Relaxed point defects in Cu2Zn4Si2O9 (Cmc21)

Each is one defect in a periodic cell, named by the atoms that it adds and removes. Nearby atoms may have rearranged, and its site needn't be the most stable one. Unless it was free, the lattice is the bulk crystal's, which may come from another functional.

One Si vacancy (Cu8O36Si7Zn16, charge -4), loosely relaxed in r2SCAN:
67
Lattice="-9.7881 0 0 -4.8941 -8.6885 0 0 0 10.3776" pbc="T T T"
O -6.746 -3.472 0.058
O -3.071 -3.322 0.131
O -7.502 -0.951 0.11
O -2.531 -0.735 0.111
O -4.923 -7.267 0.316
O -9.802 -4.265 0.387
O -4.997 -1.543 0.532
Zn -12.886 -7.874 0.841
Zn -6.75 -7.756 0.825
Zn -8.016 -4.787 0.805
Si -6.517 -2.036 0.808
Si -3.428 -1.923 0.812
Cu -4.804 -5.878 1.59
Zn -10.786 -5.736 1.618
Cu -9.964 -2.923 1.74
O -9.475 -6.917 2.411
O -6.811 -2.217 2.402
O -3.187 -1.947 2.42
O -12.697 -7.908 2.684
O -7.581 -5.138 2.663
O -6.998 -7.731 2.763
O -11.043 -4.352 2.907
O -4.653 -4.721 3.008
O -9.898 -1.567 3.075
Si -8.13 -6.6 3.195
Zn -2.987 -3.777 3.277
Zn -6.293 -3.854 3.404
Zn -8.047 -0.919 3.398
Zn -1.887 -0.866 3.419
Cu -13.242 -6.295 3.62
Cu -9.956 -2.902 4.379
O -8.064 -6.536 4.846
O -11.981 -6.487 5.113
O -6.823 -3.529 5.278
O -3.079 -3.448 5.3
O -7.51 -0.945 5.332
O -2.579 -0.843 5.283
O -5.016 -7.451 5.811
Zn -8.194 -4.876 5.84
O -5.006 -1.696 5.843
Zn -6.877 -7.765 5.896
O -9.898 -3.991 5.878
Zn -12.893 -7.826 6.037
Zn -11.632 -4.907 5.979
Si -6.576 -2.081 6.001
Si -3.415 -2.04 6.007
Cu -4.936 -5.974 6.866
Cu -9.892 -2.624 7.097
O -6.96 -2.194 7.585
O -3.035 -2.136 7.594
O -7.447 -7.808 7.822
O -7.876 -5.199 7.773
O -12.275 -7.797 8.028
O -11.756 -5.188 8.012
O -4.883 -4.602 8.114
O -9.815 -6.909 8.45
Zn -6.621 -3.864 8.534
O -9.902 -1.354 8.454
Si -8.232 -6.587 8.557
Zn -8.009 -0.842 8.611
Zn -1.994 -0.807 8.606
Si -11.396 -6.602 8.738
Zn -3.163 -3.817 8.699
Cu -4.904 -5.964 9.393
Cu -9.911 -2.841 9.62
O -7.734 -6.431 10.094
O -11.657 -6.585 10.345

One interstitial O atom (Cu8O37Si8Zn16, charge -2), loosely relaxed in r2SCAN:
69
Lattice="-9.7881 0 0 -4.8941 -8.6885 0 0 0 10.3776" pbc="T T T"
O -2.993 -3.434 0.048
O -2.528 -0.802 0.018
O -6.801 -3.458 0.051
O -7.434 -0.88 0.169
O -9.725 -4.002 0.425
O -5.017 -7.429 0.527
O -4.928 -1.651 0.568
Si -3.346 -2.037 0.727
Zn -7.217 -7.717 0.791
Zn -7.975 -4.892 0.814
Si -6.479 -2.047 0.803
Zn -12.92 -7.815 0.868
Zn -10.61 -5.629 1.027
O -9.022 -6.68 1.496
Cu -9.799 -2.679 1.716
Cu -4.962 -6.063 1.763
O -2.964 -2.14 2.322
O -6.778 -2.189 2.399
O -12.254 -7.858 2.748
O -7.208 -7.761 2.749
O -11.575 -5.31 2.727
O -7.911 -4.989 2.794
O -9.776 -1.378 3.049
Si -8.367 -6.596 3.142
O -4.809 -4.772 3.066
Zn -3.069 -3.894 3.172
Zn -1.876 -0.83 3.322
Zn -6.477 -3.862 3.398
Zn -7.889 -0.922 3.418
Si -11.413 -6.709 3.562
O -9.862 -7.073 3.77
Cu -9.848 -2.723 4.314
Cu -4.912 -6.111 4.372
O -7.742 -6.431 4.776
O -12.04 -6.485 5.049
O -3.03 -3.515 5.147
O -2.429 -0.945 5.221
O -6.802 -3.442 5.275
O -7.37 -0.866 5.321
O -4.984 -7.424 5.714
Zn -8.152 -4.837 5.7
O -9.888 -3.959 5.665
Zn -6.936 -7.818 5.791
O -4.897 -1.704 5.805
Si -3.324 -2.11 5.919
Zn -11.599 -4.836 5.972
Si -6.472 -2.04 6.016
Zn -12.919 -7.89 6.1
Cu -9.844 -2.62 6.95
Cu -4.966 -6.051 6.96
O -2.912 -2.273 7.493
O -7.884 -5.159 7.603
O -6.839 -2.17 7.6
O -7.45 -7.847 7.692
O -12.173 -7.892 7.907
O -11.761 -5.261 7.863
O -4.925 -4.765 8.268
O -9.837 -1.32 8.281
Si -8.157 -6.553 8.394
O -9.753 -6.864 8.469
Zn -6.647 -3.899 8.523
Zn -1.966 -0.835 8.522
Si -11.364 -6.657 8.607
Zn -3.204 -3.91 8.626
Zn -7.935 -0.895 8.661
Cu -9.855 -2.735 9.502
Cu -4.977 -6.13 9.564
O -7.433 -6.293 9.818
O -11.756 -6.6 10.179

One interstitial Si atom (Cu8O36Si9Zn16, charge +2), loosely relaxed in r2SCAN:
69
Lattice="-9.7881 0 0 -4.8941 -8.6885 0 0 0 10.3776" pbc="T T T"
O -3.009 -3.556 0.028
O -6.798 -3.496 0.1
O -7.36 -0.893 0.064
O -2.395 -0.938 0.073
O -4.881 -1.709 0.488
O -4.847 -7.404 0.649
O -9.794 -3.866 0.616
Zn -12.71 -7.855 0.732
Zn -6.827 -7.879 0.75
Zn -11.455 -4.837 0.698
Zn -8.136 -4.84 0.708
Si -3.321 -2.115 0.716
Si -6.438 -2.048 0.727
Cu -9.815 -2.452 1.83
Cu -4.867 -6.067 1.911
O -3.008 -2.264 2.309
O -6.753 -2.017 2.391
O -11.92 -5.347 2.543
O -7.34 -7.791 2.64
O -7.759 -5.166 2.589
O -12.054 -8.03 2.849
O -9.742 -6.747 3.115
O -10.007 -1.122 3.126
O -4.927 -4.719 3.16
Zn -14.159 -8.11 3.34
Si -8.143 -6.558 3.335
Zn -6.642 -3.798 3.333
Si -11.308 -6.572 3.385
Zn -3.189 -3.869 3.352
Zn -2.216 -0.885 3.382
Si -6.077 -0.741 3.44
Cu -9.757 -2.503 4.355
Cu -4.882 -6.039 4.455
O -7.733 -6.484 4.912
O -11.68 -6.482 4.958
O -7.034 -0.937 4.989
O -6.752 -3.565 5.242
O -2.88 -3.533 5.231
O -2.43 -0.9 5.309
O -4.766 -7.488 5.625
O -9.71 -3.891 5.576
Zn -12.586 -7.929 5.939
Zn -8.081 -4.852 5.945
O -4.811 -1.867 5.884
Zn -6.783 -7.855 5.976
Zn -11.362 -4.81 5.974
Si -6.38 -2.168 5.966
Si -3.226 -2.14 6.006
Cu -9.739 -2.611 6.926
Cu -4.832 -6.166 6.979
O -6.89 -2.211 7.501
O -2.832 -2.287 7.573
O -12.2 -7.859 7.83
O -11.672 -5.252 7.83
O -7.855 -5.208 7.832
O -7.235 -7.806 7.871
O -9.735 -7.02 8.311
O -4.91 -4.877 8.296
O -9.774 -1.36 8.29
Si -11.302 -6.677 8.531
Si -8.173 -6.644 8.54
Zn -6.579 -3.881 8.542
Zn -3.205 -3.947 8.512
Zn -7.904 -0.879 8.554
Zn -1.877 -0.885 8.563
Cu -9.781 -2.683 9.585
Cu -4.886 -6.135 9.657
O -11.665 -6.547 10.126
O -7.814 -6.504 10.13

Cu in place of one Zn atom (Cu9O36Si8Zn15, charge -1), relaxed in r2SCAN:
68
Lattice="-9.7881 0 0 -4.8941 -8.6885 0 0 0 10.3776" pbc="T T T"
O -6.814 -3.529 0.09
O -2.947 -3.513 0.101
O -7.364 -0.913 0.137
O -2.459 -0.892 0.114
O -5.061 -7.361 0.314
O -9.808 -3.943 0.532
O -4.895 -1.781 0.572
Zn -6.884 -7.806 0.792
Zn -11.489 -4.93 0.775
Zn -8.11 -4.843 0.78
Si -6.479 -2.083 0.795
Si -3.324 -2.089 0.804
Cu -13.047 -7.812 0.953
Cu -4.879 -6.047 1.629
Cu -9.797 -2.611 1.816
O -6.806 -2.222 2.393
O -2.973 -2.187 2.396
O -7.306 -7.813 2.711
O -11.636 -5.174 2.712
O -7.829 -5.201 2.68
O -12.172 -7.809 2.756
O -4.848 -4.796 3.004
O -9.79 -1.321 3.147
O -9.74 -6.951 3.208
Zn -7.873 -0.839 3.327
Si -11.318 -6.619 3.41
Si -8.174 -6.62 3.405
Zn -6.523 -3.879 3.364
Zn -3.174 -3.876 3.359
Zn -1.898 -0.866 3.408
Cu -4.851 -6.133 4.287
Cu -9.769 -2.681 4.396
O -11.68 -6.485 5.002
O -7.797 -6.498 4.989
O -6.78 -3.505 5.269
O -2.97 -3.471 5.262
O -7.357 -0.902 5.256
O -2.443 -0.862 5.301
O -4.864 -7.38 5.662
O -9.762 -3.945 5.723
O -4.896 -1.721 5.8
Zn -12.741 -7.847 5.964
Zn -6.756 -7.83 6.023
Zn -11.479 -4.814 5.968
Zn -8.062 -4.836 5.97
Si -6.477 -2.063 5.983
Si -3.319 -2.052 5.995
Cu -4.871 -5.956 6.863
Cu -9.759 -2.605 7.008
O -6.882 -2.163 7.561
O -2.939 -2.172 7.576
O -11.736 -5.185 7.847
O -12.262 -7.795 7.852
O -7.325 -7.802 7.902
O -7.852 -5.194 7.87
O -9.804 -6.949 8.213
O -4.893 -4.666 8.177
O -9.782 -1.305 8.326
Si -11.369 -6.619 8.557
Si -8.253 -6.623 8.554
Zn -6.602 -3.819 8.559
Zn -3.179 -3.843 8.579
Zn -1.886 -0.847 8.618
Zn -7.886 -0.786 8.676
Cu -4.939 -6.047 9.428
Cu -9.79 -2.678 9.58
O -11.662 -6.523 10.132
O -8.002 -6.522 10.16

Cu in place of one Si atom (Cu9O36Si7Zn16, charge -3), loosely relaxed in r2SCAN:
68
Lattice="-9.7881 0 0 -4.8941 -8.6885 0 0 0 10.3776" pbc="T T T"
O -6.851 -3.515 0.085
O -2.96 -3.439 0.129
O -7.385 -0.907 0.108
O -2.494 -0.83 0.126
O -4.887 -7.341 0.346
O -9.805 -4.083 0.285
O -4.941 -1.751 0.516
Zn -6.727 -7.815 0.823
Zn -8.14 -4.874 0.822
Si -6.505 -2.088 0.803
Si -3.369 -2.023 0.832
Zn -12.781 -7.848 0.913
Zn -11.527 -4.913 0.91
Cu -4.767 -5.998 1.683
Cu -9.869 -2.826 1.693
O -6.823 -2.21 2.396
O -3.112 -2.055 2.429
O -9.393 -7.284 2.647
O -7.702 -5.206 2.668
O -12.752 -7.758 2.773
O -6.837 -7.726 2.782
O -11.282 -4.658 2.753
O -9.858 -1.551 3.05
O -4.744 -4.757 3.065
Si -8.063 -6.706 3.267
Cu -11.027 -6.642 3.418
Zn -6.434 -3.878 3.379
Zn -3.049 -3.849 3.409
Zn -1.876 -0.884 3.409
Zn -8.011 -0.839 3.351
Cu -4.671 -6.176 4.321
Cu -9.87 -2.867 4.335
O -7.903 -6.549 4.909
O -11.862 -6.44 5.164
O -6.794 -3.544 5.291
O -3.061 -3.443 5.349
O -7.481 -0.977 5.296
O -2.499 -0.856 5.304
O -4.919 -7.425 5.73
O -9.826 -3.962 5.805
O -4.974 -1.674 5.821
Zn -12.75 -7.858 5.947
Zn -8.147 -4.895 5.879
Zn -6.804 -7.8 5.963
Zn -11.567 -4.838 6.003
Si -6.538 -2.092 5.993
Si -3.393 -2.014 6.023
Cu -4.898 -5.966 6.884
Cu -9.822 -2.549 6.982
O -6.906 -2.192 7.585
O -3.041 -2.105 7.619
O -7.885 -5.209 7.818
O -12.263 -7.785 7.924
O -7.399 -7.807 7.854
O -11.727 -5.134 7.972
O -4.912 -4.648 8.193
O -9.832 -1.243 8.308
O -9.82 -6.923 8.41
Si -11.403 -6.59 8.625
Si -8.237 -6.611 8.576
Zn -6.651 -3.865 8.563
Zn -3.21 -3.795 8.619
Zn -7.925 -0.809 8.614
Zn -1.935 -0.811 8.625
Cu -4.898 -6.027 9.446
Cu -9.816 -2.693 9.488
O -7.803 -6.503 10.138
O -11.769 -6.519 10.207

Zn in place of one Si atom (Cu8O36Si7Zn17, charge -2), relaxed in r2SCAN:
68
Lattice="-9.7881 0 0 -4.8941 -8.6885 0 0 0 10.3776" pbc="T T T"
O -6.837 -3.536 0.1
O -2.976 -3.445 0.103
O -7.401 -0.937 0.123
O -2.492 -0.842 0.134
O -9.801 -4.042 0.341
O -4.892 -7.357 0.392
O -4.942 -1.748 0.552
Zn -6.747 -7.819 0.825
Zn -11.545 -4.87 0.835
Zn -8.136 -4.878 0.823
Si -6.503 -2.106 0.818
Si -3.367 -2.037 0.831
Zn -12.795 -7.87 0.873
Cu -4.801 -6.013 1.705
Cu -9.837 -2.784 1.719
O -6.828 -2.235 2.41
O -3.071 -2.111 2.423
O -12.667 -7.816 2.746
O -7.752 -5.238 2.677
O -11.425 -4.858 2.707
O -6.916 -7.76 2.772
O -9.485 -7.288 2.899
O -4.786 -4.788 3.09
O -9.839 -1.523 3.072
Si -8.079 -6.719 3.333
Zn -11.213 -6.684 3.386
Zn -6.482 -3.908 3.386
Zn -3.084 -3.875 3.399
Zn -7.969 -0.879 3.39
Zn -1.88 -0.9 3.418
Cu -4.745 -6.176 4.349
Cu -9.831 -2.828 4.36
O -7.824 -6.532 4.953
O -11.662 -6.53 5.24
O -6.783 -3.55 5.295
O -3.012 -3.472 5.329
O -7.451 -0.976 5.316
O -2.472 -0.875 5.308
O -4.885 -7.437 5.731
O -9.796 -3.965 5.79
O -4.942 -1.709 5.81
Zn -8.113 -4.893 5.924
Zn -12.73 -7.86 5.991
Zn -6.782 -7.83 5.997
Zn -11.526 -4.857 6.014
Si -6.508 -2.104 6
Si -3.363 -2.044 6.013
Cu -4.886 -5.998 6.903
Cu -9.804 -2.565 6.986
O -6.872 -2.209 7.593
O -3.012 -2.145 7.607
O -7.378 -7.822 7.881
O -7.889 -5.223 7.851
O -12.278 -7.81 7.951
O -11.72 -5.161 7.974
O -4.916 -4.691 8.21
O -9.828 -1.258 8.307
O -9.819 -6.961 8.412
Si -11.396 -6.618 8.629
Si -8.241 -6.634 8.591
Zn -6.642 -3.881 8.575
Zn -3.22 -3.825 8.595
Zn -7.91 -0.855 8.616
Zn -1.94 -0.843 8.634
Cu -4.897 -6.048 9.481
Cu -9.809 -2.687 9.5
O -11.754 -6.535 10.217
O -7.835 -6.52 10.163

Si in place of one Cu atom (Cu7O36Si9Zn16, charge +3), loosely relaxed in r2SCAN:
68
Lattice="-9.7881 0 0 -4.8941 -8.6885 0 0 0 10.3776" pbc="T T T"
O -3.113 -3.529 0.03
O -2.344 -0.949 0.049
O -7.335 -1.198 0.222
Zn -8.699 -5.199 0.641
O -9.986 -3.918 0.58
O -6.395 -3.84 0.601
Zn -6.92 -7.894 0.748
Zn -11.711 -4.877 0.721
O -4.84 -1.654 0.674
Zn -11.904 -8.09 0.835
O -5.488 -6.473 0.843
Si -3.269 -2.081 0.771
Si -6.319 -2.201 1.016
Si -5.992 -5.137 1.592
Cu -9.77 -2.585 1.841
O -7.482 -5.39 2.329
O -2.855 -2.243 2.337
O -11.889 -5.305 2.601
O -6.668 -2.16 2.603
O -11.939 -7.935 2.718
O -7.37 -7.94 2.657
O -5.006 -4.683 2.833
O -9.676 -6.582 3.026
O -9.698 -1.285 3.145
Si -8.091 -6.661 3.31
Si -11.279 -6.596 3.387
Zn -3.069 -3.851 3.355
Zn -1.827 -0.922 3.409
Zn -7.854 -0.822 3.54
Zn -6.155 -3.467 3.862
Cu -4.861 -6.088 4.131
Cu -9.764 -2.675 4.374
O -7.701 -6.416 4.852
O -11.63 -6.525 4.968
O -3.076 -3.512 5.234
O -2.44 -0.884 5.258
O -4.841 -7.365 5.464
O -7.416 -0.921 5.461
O -6.785 -3.516 5.598
O -9.856 -3.942 5.686
O -4.923 -1.698 5.742
Zn -6.719 -7.841 5.916
Zn -8.219 -4.887 5.938
Si -3.344 -2.049 5.948
Zn -12.769 -7.806 6.018
Zn -11.552 -4.834 5.971
Si -6.454 -2.003 6.19
Cu -4.84 -6.02 6.732
Cu -9.801 -2.625 6.993
O -2.964 -2.189 7.523
O -7.279 -7.81 7.804
O -6.687 -2.143 7.798
O -11.73 -5.228 7.871
O -7.968 -5.235 7.866
O -12.379 -7.833 7.951
O -9.846 -7.084 8.121
O -4.852 -4.786 8.076
Zn -6.575 -3.989 8.306
O -9.781 -1.352 8.334
Si -11.373 -6.68 8.504
Si -8.3 -6.727 8.453
Zn -3.201 -3.839 8.482
Zn -1.897 -0.871 8.5
Zn -7.917 -0.896 8.69
Cu -5.008 -5.906 9.519
Cu -9.841 -2.71 9.582
O -8.107 -6.692 10.084
O -11.554 -6.583 10.145

Si in place of one Zn atom (Cu8O36Si9Zn15, charge +2), relaxed in r2SCAN:
68
Lattice="-9.7881 0 0 -4.8941 -8.6885 0 0 0 10.3776" pbc="T T T"
O -7.091 -3.4 0.03
O -2.436 -1.014 0.101
O -7.161 -0.759 0.076
O -2.799 -3.694 0.209
O -4.97 -7.421 0.528
O -4.859 -2.079 0.52
O -10.019 -4.172 0.591
Zn -12.933 -7.931 0.838
Zn -6.883 -7.92 0.808
Zn -8.06 -4.895 0.792
Si -11.512 -4.843 0.753
Si -3.285 -2.174 0.838
Si -6.477 -2.071 0.771
Cu -4.977 -6.048 1.784
Cu -9.835 -2.694 1.827
O -11.784 -5.229 2.332
O -2.915 -2.227 2.412
O -6.814 -2.148 2.361
O -12.281 -7.797 2.658
O -7.386 -7.816 2.699
O -7.867 -5.17 2.678
O -9.822 -6.855 3.1
O -4.939 -4.757 3.086
O -9.762 -1.317 3.066
Si -11.396 -6.601 3.283
Si -8.236 -6.601 3.386
Zn -6.622 -3.807 3.38
Zn -7.857 -0.851 3.437
Zn -1.868 -0.827 3.431
Zn -3.356 -3.785 3.459
Cu -4.931 -6.058 4.411
Cu -9.742 -2.619 4.386
O -11.815 -6.325 4.825
O -7.904 -6.482 4.976
O -2.963 -3.452 5.297
O -6.816 -3.398 5.265
O -2.378 -0.856 5.317
O -7.308 -0.759 5.313
O -9.729 -3.848 5.739
O -4.896 -7.309 5.77
O -4.864 -1.669 5.773
Zn -11.413 -4.757 5.929
Zn -6.813 -7.781 6
Zn -12.764 -7.71 5.996
Zn -8.044 -4.796 5.959
Si -6.442 -1.978 5.988
Si -3.298 -2.011 6.005
Cu -4.928 -5.948 7.024
Cu -9.723 -2.572 7.084
O -2.941 -2.151 7.598
O -6.808 -2.107 7.574
O -11.659 -5.088 7.85
O -7.338 -7.814 7.899
O -7.868 -5.195 7.866
O -12.303 -7.656 7.965
O -9.804 -6.926 8.432
O -4.936 -4.701 8.389
Zn -6.647 -3.791 8.533
Zn -3.247 -3.828 8.461
O -9.723 -1.356 8.487
Si -8.209 -6.621 8.582
Si -11.344 -6.501 8.578
Zn -7.834 -0.778 8.592
Zn -1.839 -0.836 8.589
Cu -4.968 -6.076 9.628
Cu -9.791 -2.787 9.662
O -7.854 -6.53 10.175
O -11.69 -6.212 10.226
